Relaxed structures from a DFT study of Ge on Si's site at the Lomer edge dislocation in Si (Fd-3m)

They can include metastable forms and reference structures, such as a clean host or a free molecule. Learned potentials proposed many of the starting structures, and made any amorphous part.

The defect in the dipole's cell (GeSi559, charge -2), relaxed in r2SCAN:
560
Lattice="19.118 -19.3038 -1.9265 19.1181 19.3038 1.9234 0 0 15.3992" pbc="T T T"
Si 19.2 -17.25 0
Si 21.217 -15.866 -0.001
Si 17.392 -15.842 0.001
Si 15.895 -11.681 0
Si 19.631 -11.739 -0.001
Si 23.471 -11.734 -0.001
Si 12.126 -11.555 0
Si 25.45 -10.369 0
Si 10.193 -10.291 0
Si 14.05 -10.293 0
Si 17.784 -10.319 0
Si 21.555 -10.345 -0.003
Si 8.276 -6.47 0
Si 12.12 -6.469 0
Si 15.833 -6.306 0
Si 19.539 -6.195 -0.003
Si 23.397 -6.168 -0.004
Si 27.347 -6.036 -0.004
Si 31.269 -6.033 -0.003
Si 10.198 -5.237 0.001
Si 6.493 -5.02 -0.001
Si 13.904 -5.019 0
Si 17.588 -4.813 -0.002
Si 21.401 -4.801 -0.004
Si 25.289 -4.738 -0.004
Si 33.333 -4.739 0
Si 29.308 -4.566 0.005
Si 9.012 -1.241 -0.001
Si 11.395 -1.239 0
Si 5.415 -0.763 0.001
Si 14.99 -0.763 -0.001
Si 1.543 -0.708 0.001
Si 18.849 -0.712 -0.002
Si 22.712 -0.676 -0.004
Si 35.904 -0.668 -0.002
Si 26.647 -0.541 0
Si 31.964 -0.536 0.002
Si 18.849 -18.594 1.925
Si 17.582 -14.485 1.925
Si 21.397 -14.496 1.925
Si 19.533 -13.106 1.924
Si 23.398 -13.135 1.924
Si 15.826 -12.994 1.926
Si 10.195 -9.01 1.925
Si 14.053 -9.007 1.925
Si 17.787 -8.982 1.924
Si 21.556 -8.954 1.922
Si 25.449 -8.931 1.922
Si 29.309 -8.922 1.922
Si 8.262 -7.746 1.925
Si 12.128 -7.745 1.925
Si 15.897 -7.62 1.925
Si 19.634 -7.562 1.922
Si 23.474 -7.568 1.922
Si 27.377 -7.48 1.922
Si 10.2 -3.991 1.926
Si 6.588 -3.718 1.924
Si 13.814 -3.716 1.925
Si 17.399 -3.457 1.922
Si 21.217 -3.432 1.92
Si 25.158 -3.34 1.92
Si 33.46 -3.34 1.925
Si 29.305 -3.105 1.926
Si 8.512 -2.475 1.924
Si 11.889 -2.476 1.925
Si 4.99 -2.096 1.926
Si 15.416 -2.097 1.924
Si 19.21 -2.053 1.924
Si 23.062 -2.024 1.922
Si 35.568 -2.021 1.923
Si 27.053 -1.892 1.923
Si 31.564 -1.892 1.923
Si 7.944 1.898 1.925
Si 12.451 1.898 1.925
Si 3.942 2.024 1.926
Si 16.441 2.029 1.925
Si 20.292 2.058 1.924
Si 24.085 2.104 1.924
Si 34.523 2.102 1.925
Si 27.617 2.48 1.921
Si 30.998 2.48 1.924
Si 10.2 3.112 1.925
Si 6.048 3.344 1.925
Si 14.345 3.346 1.927
Si 18.286 3.439 1.926
Si 22.103 3.463 1.926
Si 25.692 3.72 1.922
Si 32.922 3.722 1.925
Si 29.307 3.993 1.924
Si 8.258 7.485 1.925
Si 12.128 7.486 1.926
Si 16.032 7.571 1.927
Si 19.873 7.566 1.925
Si 23.61 7.623 1.922
Si 27.379 7.748 1.923
Si 10.195 8.93 1.926
Si 14.056 8.934 1.928
Si 17.95 8.959 1.926
Si 21.72 8.985 1.923
Si 25.454 9.011 1.923
Si 23.682 12.997 1.923
Si 16.107 13.138 1.926
Si 19.975 13.11 1.924
Si 18.11 14.498 1.924
Si 21.928 14.489 1.924
Si 21.216 -15.867 3.849
Si 17.391 -15.843 3.849
Si 19.631 -11.739 3.849
Si 23.473 -11.732 3.848
Si 12.126 -11.555 3.85
Si 25.452 -10.366 3.848
Si 10.193 -10.291 3.85
Si 14.05 -10.293 3.85
Si 17.784 -10.318 3.85
Si 21.555 -10.345 3.847
Si 8.275 -6.47 3.85
Si 12.12 -6.469 3.85
Si 15.833 -6.306 3.85
Si 19.539 -6.195 3.847
Si 23.398 -6.167 3.846
Si 27.347 -6.036 3.847
Si 31.269 -6.035 3.848
Si 6.493 -5.02 3.849
Si 13.903 -5.019 3.85
Si 17.588 -4.813 3.848
Si 21.401 -4.801 3.846
Si 25.29 -4.737 3.846
Si 33.332 -4.739 3.849
Si 29.309 -4.57 3.848
Si 9.011 -1.241 3.849
Si 14.99 -0.764 3.848
Si 18.849 -0.712 3.848
Si 22.712 -0.676 3.846
Si 35.904 -0.668 3.848
Si 26.65 -0.545 3.847
Si 31.959 -0.542 3.847
Si 20.653 0.717 3.849
Si 24.513 0.77 3.848
Si 34.096 0.766 3.847
Si 28.113 1.242 3.845
Si 30.497 1.245 3.847
Si 21.916 4.819 3.85
Si 25.603 5.022 3.847
Si 33.015 5.024 3.849
Si 29.309 5.24 3.848
Si 23.673 6.309 3.847
Si 27.386 6.472 3.848
Si 31.231 6.473 3.848
Si 21.722 10.322 3.848
Si 25.456 10.295 3.848
Si 19.876 11.742 3.849
Si 23.612 11.683 3.848
Si 12.128 11.825 3.849
Si 22.12 15.846 3.849
Si 18.292 15.869 3.85
Si 20.309 17.252 3.849
Si 19.2 -17.25 3.85
Si 15.895 -11.68 3.85
Si 10.197 -5.238 3.85
Si 11.394 -1.239 3.85
Si 5.414 -0.763 3.851
Si 1.542 -0.708 3.851
Si 7.551 0.546 3.85
Si 12.853 0.551 3.85
Si 3.606 0.67 3.85
Si 16.791 0.681 3.85
Si 10.196 4.576 3.85
Si 6.174 4.743 3.85
Si 14.215 4.744 3.851
Si 18.104 4.807 3.851
Si 8.236 6.04 3.85
Si 12.158 6.041 3.851
Si 16.107 6.172 3.852
Si 19.966 6.2 3.85
Si 17.951 10.35 3.85
Si 14.052 10.372 3.85
Si 16.032 11.736 3.85
Si 18.849 -18.594 5.775
Si 17.58 -14.486 5.775
Si 21.397 -14.496 5.774
Si 19.532 -13.107 5.774
Si 23.398 -13.135 5.772
Si 15.826 -12.994 5.775
Si 10.195 -9.01 5.775
Si 14.053 -9.008 5.775
Si 17.787 -8.982 5.775
Si 21.555 -8.955 5.772
Si 25.45 -8.931 5.772
Si 29.309 -8.922 5.773
Si 8.262 -7.745 5.775
Si 12.128 -7.745 5.775
Si 15.897 -7.62 5.775
Si 19.633 -7.562 5.772
Si 23.474 -7.568 5.771
Si 27.377 -7.48 5.773
Si 10.199 -3.991 5.775
Si 6.588 -3.718 5.774
Si 13.814 -3.717 5.774
Si 17.399 -3.457 5.772
Si 21.217 -3.433 5.77
Si 25.158 -3.34 5.77
Si 33.458 -3.341 5.774
Si 29.304 -3.106 5.769
Si 8.511 -2.475 5.774
Si 11.889 -2.476 5.775
Si 4.989 -2.096 5.775
Si 15.416 -2.097 5.774
Si 19.21 -2.053 5.774
Si 23.062 -2.024 5.772
Si 35.567 -2.021 5.773
Si 27.053 -1.891 5.772
Si 31.562 -1.892 5.772
Si 7.944 1.897 5.775
Si 12.452 1.898 5.775
Si 3.941 2.023 5.776
Si 16.441 2.029 5.774
Si 20.293 2.057 5.773
Si 24.085 2.104 5.772
Si 34.521 2.101 5.771
Si 27.617 2.479 5.77
Si 30.996 2.479 5.772
Si 10.201 3.113 5.776
Si 6.048 3.344 5.774
Si 14.346 3.347 5.777
Si 18.287 3.438 5.776
Si 22.103 3.463 5.774
Si 25.691 3.719 5.772
Si 32.92 3.721 5.774
Si 29.306 3.994 5.773
Si 8.258 7.487 5.774
Si 12.127 7.486 5.775
Si 16.03 7.573 5.776
Si 19.872 7.567 5.775
Si 23.609 7.623 5.772
Si 27.379 7.748 5.773
Si 10.195 8.931 5.775
Si 14.054 8.937 5.776
Si 17.95 8.959 5.775
Si 21.72 8.986 5.773
Si 25.454 9.011 5.773
Si 23.682 12.997 5.773
Si 16.107 13.138 5.775
Si 19.975 13.11 5.774
Si 18.11 14.498 5.774
Si 21.928 14.489 5.774
Si 19.2 -17.25 7.7
Si 21.217 -15.866 7.699
Si 17.391 -15.843 7.7
Si 15.894 -11.681 7.7
Si 19.63 -11.739 7.699
Si 23.471 -11.734 7.697
Si 12.126 -11.555 7.7
Si 25.45 -10.369 7.696
Si 10.193 -10.291 7.7
Si 14.05 -10.293 7.7
Si 17.784 -10.319 7.699
Si 21.554 -10.345 7.697
Si 8.276 -6.47 7.7
Si 12.121 -6.469 7.7
Si 15.833 -6.306 7.7
Si 19.539 -6.195 7.697
Si 23.398 -6.168 7.695
Si 27.347 -6.036 7.697
Si 31.269 -6.034 7.698
Si 10.198 -5.237 7.7
Si 6.493 -5.02 7.699
Si 13.904 -5.019 7.7
Si 17.588 -4.813 7.698
Si 21.401 -4.801 7.696
Si 25.289 -4.738 7.695
Si 33.333 -4.74 7.699
Si 29.308 -4.567 7.691
Si 9.012 -1.241 7.699
Si 11.395 -1.24 7.7
Si 5.415 -0.763 7.7
Si 14.99 -0.763 7.698
Si 1.542 -0.708 7.7
Si 18.849 -0.712 7.698
Si 22.712 -0.676 7.696
Si 35.903 -0.667 7.698
Si 26.647 -0.541 7.694
Si 31.963 -0.537 7.694
Si 7.551 0.547 7.7
Si 12.853 0.551 7.7
Si 3.606 0.67 7.7
Si 16.791 0.682 7.7
Si 20.654 0.717 7.699
Si 24.51 0.772 7.697
Si 34.098 0.769 7.696
Si 28.114 1.243 7.695
Si 30.499 1.247 7.698
Si 10.196 4.576 7.7
Si 6.173 4.743 7.699
Si 14.215 4.745 7.701
Si 18.104 4.807 7.7
Si 21.916 4.818 7.699
Si 25.603 5.023 7.696
Si 33.015 5.023 7.698
Si 29.31 5.24 7.698
Si 8.236 6.039 7.699
Si 12.157 6.042 7.701
Si 16.107 6.172 7.701
Si 19.966 6.199 7.7
Si 23.673 6.309 7.697
Si 27.387 6.472 7.698
Si 31.232 6.473 7.698
Si 17.951 10.35 7.7
Si 21.722 10.322 7.698
Si 25.456 10.296 7.698
Si 14.053 10.372 7.7
Si 16.033 11.736 7.7
Si 19.877 11.743 7.699
Si 23.612 11.683 7.697
Si 12.129 11.824 7.7
Si 22.119 15.846 7.699
Si 18.291 15.869 7.699
Si 20.309 17.252 7.699
Si 18.849 -18.594 9.624
Si 17.581 -14.486 9.625
Si 21.397 -14.495 9.624
Si 19.533 -13.107 9.624
Si 23.398 -13.135 9.622
Si 15.826 -12.994 9.625
Si 10.195 -9.01 9.624
Si 14.053 -9.008 9.624
Si 17.786 -8.982 9.624
Si 21.555 -8.954 9.622
Si 25.446 -8.935 9.619
Si 29.308 -8.925 9.623
Si 8.262 -7.746 9.624
Si 12.128 -7.745 9.624
Si 15.897 -7.62 9.625
Si 19.633 -7.562 9.622
Si 23.473 -7.568 9.621
Si 27.372 -7.487 9.619
Si 10.2 -3.991 9.625
Si 6.588 -3.717 9.624
Si 13.815 -3.716 9.625
Si 17.399 -3.457 9.622
Si 21.217 -3.432 9.62
Si 25.16 -3.34 9.618
Si 33.457 -3.341 9.623
Si 29.304 -3.079 9.591
Si 8.512 -2.475 9.623
Si 11.889 -2.476 9.625
Si 4.99 -2.096 9.625
Si 15.416 -2.097 9.623
Si 19.21 -2.053 9.623
Si 23.063 -2.024 9.621
Si 35.566 -2.021 9.623
Si 27.053 -1.886 9.617
Si 31.565 -1.885 9.616
Si 7.944 1.898 9.625
Si 12.451 1.898 9.625
Si 3.941 2.024 9.625
Si 16.441 2.029 9.625
Si 20.292 2.058 9.623
Si 24.086 2.104 9.623
Si 34.521 2.101 9.624
Si 27.617 2.479 9.62
Si 30.998 2.48 9.623
Si 10.2 3.113 9.625
Si 6.048 3.344 9.624
Si 14.345 3.346 9.627
Si 18.286 3.438 9.626
Si 22.104 3.462 9.625
Si 25.692 3.72 9.621
Si 32.922 3.722 9.624
Si 29.307 3.993 9.622
Si 8.257 7.485 9.624
Si 12.128 7.486 9.625
Si 16.031 7.571 9.625
Si 19.873 7.566 9.624
Si 23.61 7.623 9.622
Si 27.379 7.748 9.623
Si 10.195 8.929 9.624
Si 14.056 8.935 9.624
Si 17.95 8.959 9.625
Si 21.72 8.985 9.622
Si 25.454 9.011 9.622
Si 23.682 12.997 9.622
Si 16.108 13.138 9.625
Si 19.975 13.111 9.624
Si 18.11 14.498 9.624
Si 21.928 14.489 9.623
Si 19.2 -17.25 11.549
Si 21.217 -15.866 11.549
Si 17.39 -15.844 11.549
Si 15.895 -11.68 11.55
Si 19.63 -11.739 11.548
Si 23.472 -11.733 11.547
Si 12.126 -11.555 11.549
Si 25.451 -10.367 11.548
Si 10.193 -10.291 11.549
Si 14.05 -10.293 11.549
Si 17.784 -10.319 11.549
Si 21.555 -10.345 11.547
Si 8.275 -6.47 11.549
Si 12.119 -6.47 11.55
Si 15.832 -6.306 11.549
Si 19.536 -6.195 11.546
Si 23.393 -6.167 11.546
Si 27.318 -6.059 11.547
Si 31.297 -6.057 11.547
Si 10.197 -5.238 11.55
Si 6.493 -5.02 11.549
Si 13.903 -5.019 11.549
Si 17.587 -4.813 11.547
Si 21.397 -4.801 11.545
Si 25.283 -4.739 11.545
Si 33.34 -4.741 11.549
Ge 29.308 -4.566 11.548
Si 9.011 -1.241 11.549
Si 11.394 -1.239 11.55
Si 14.99 -0.764 11.548
Si 18.85 -0.712 11.548
Si 22.713 -0.676 11.546
Si 35.903 -0.667 11.547
Si 26.652 -0.544 11.546
Si 31.957 -0.541 11.547
Si 7.55 0.547 11.55
Si 12.853 0.551 11.55
Si 16.791 0.681 11.55
Si 20.654 0.717 11.548
Si 24.513 0.77 11.548
Si 34.095 0.766 11.547
Si 28.113 1.244 11.545
Si 30.497 1.246 11.547
Si 10.196 4.576 11.55
Si 6.173 4.743 11.549
Si 18.104 4.807 11.55
Si 21.916 4.818 11.549
Si 25.603 5.022 11.546
Si 33.015 5.024 11.549
Si 29.309 5.239 11.548
Si 8.236 6.039 11.55
Si 19.966 6.2 11.55
Si 23.673 6.309 11.547
Si 27.386 6.472 11.547
Si 31.231 6.473 11.548
Si 17.951 10.349 11.55
Si 21.722 10.322 11.547
Si 25.456 10.295 11.548
Si 14.054 10.369 11.548
Si 16.033 11.736 11.549
Si 19.876 11.742 11.548
Si 23.612 11.683 11.547
Si 12.131 11.817 11.546
Si 22.12 15.846 11.549
Si 18.291 15.869 11.549
Si 20.309 17.252 11.548
Si 5.414 -0.762 11.55
Si 1.542 -0.708 11.55
Si 3.606 0.67 11.55
Si 14.215 4.744 11.551
Si 12.158 6.041 11.551
Si 16.107 6.172 11.551
Si 18.85 -18.593 13.474
Si 17.581 -14.486 13.474
Si 21.397 -14.495 13.474
Si 19.532 -13.107 13.473
Si 23.398 -13.135 13.472
Si 15.826 -12.994 13.475
Si 10.195 -9.01 13.474
Si 14.053 -9.008 13.474
Si 17.786 -8.982 13.474
Si 21.555 -8.955 13.471
Si 25.446 -8.935 13.475
Si 29.31 -8.923 13.473
Si 8.262 -7.745 13.474
Si 12.128 -7.745 13.475
Si 15.897 -7.62 13.475
Si 19.633 -7.562 13.472
Si 23.473 -7.569 13.471
Si 27.372 -7.488 13.476
Si 10.199 -3.991 13.475
Si 6.588 -3.718 13.474
Si 13.814 -3.716 13.474
Si 17.399 -3.457 13.472
Si 21.217 -3.432 13.47
Si 25.16 -3.34 13.47
Si 33.457 -3.34 13.475
Si 29.304 -3.079 13.503
Si 8.511 -2.474 13.474
Si 11.889 -2.476 13.475
Si 4.989 -2.096 13.475
Si 15.416 -2.097 13.474
Si 19.21 -2.053 13.473
Si 23.063 -2.024 13.471
Si 35.566 -2.021 13.472
Si 27.051 -1.886 13.477
Si 31.564 -1.885 13.479
Si 7.944 1.898 13.475
Si 12.452 1.898 13.475
Si 3.941 2.024 13.475
Si 16.442 2.029 13.474
Si 20.293 2.058 13.473
Si 24.086 2.103 13.473
Si 34.52 2.1 13.472
Si 27.617 2.479 13.471
Si 30.996 2.479 13.472
Si 10.201 3.113 13.475
Si 6.047 3.344 13.474
Si 14.346 3.347 13.477
Si 18.287 3.438 13.475
Si 22.104 3.462 13.474
Si 25.691 3.719 13.472
Si 32.92 3.721 13.474
Si 29.306 3.993 13.473
Si 8.258 7.486 13.474
Si 12.127 7.485 13.475
Si 16.031 7.572 13.476
Si 19.873 7.566 13.474
Si 23.61 7.623 13.472
Si 27.379 7.748 13.472
Si 10.195 8.93 13.475
Si 14.055 8.936 13.475
Si 17.95 8.959 13.475
Si 21.72 8.985 13.472
Si 25.454 9.01 13.472
Si 23.683 12.997 13.472
Si 16.113 13.138 13.475
Si 19.978 13.11 13.474
Si 18.114 14.498 13.474
Si 21.93 14.489 13.473
Si 7.551 0.547 15.4
Si 12.853 0.551 15.4
Si 3.607 0.67 15.4
Si 16.791 0.682 15.4
Si 20.654 0.717 15.398
Si 24.511 0.771 15.399
Si 34.099 0.769 15.4
Si 28.114 1.244 15.396
Si 30.499 1.247 15.399
Si 10.196 4.576 15.4
Si 6.173 4.743 15.399
Si 14.215 4.745 15.401
Si 18.104 4.807 15.4
Si 21.916 4.817 15.399
Si 25.603 5.023 15.396
Si 33.015 5.023 15.398
Si 29.31 5.24 15.398
Si 8.236 6.039 15.399
Si 12.157 6.042 15.401
Si 16.107 6.172 15.401
Si 19.966 6.199 15.399
Si 23.673 6.309 15.397
Si 27.387 6.472 15.398
Si 31.232 6.473 15.398
Si 17.952 10.35 15.4
Si 21.723 10.322 15.397
Si 25.457 10.295 15.397
Si 14.056 10.368 15.403
Si 16.035 11.736 15.4
Si 19.877 11.742 15.398
Si 23.613 11.683 15.397
Si 12.134 11.817 15.403
Si 22.12 15.846 15.399
Si 18.291 15.869 15.399
Si 20.309 17.252 15.398
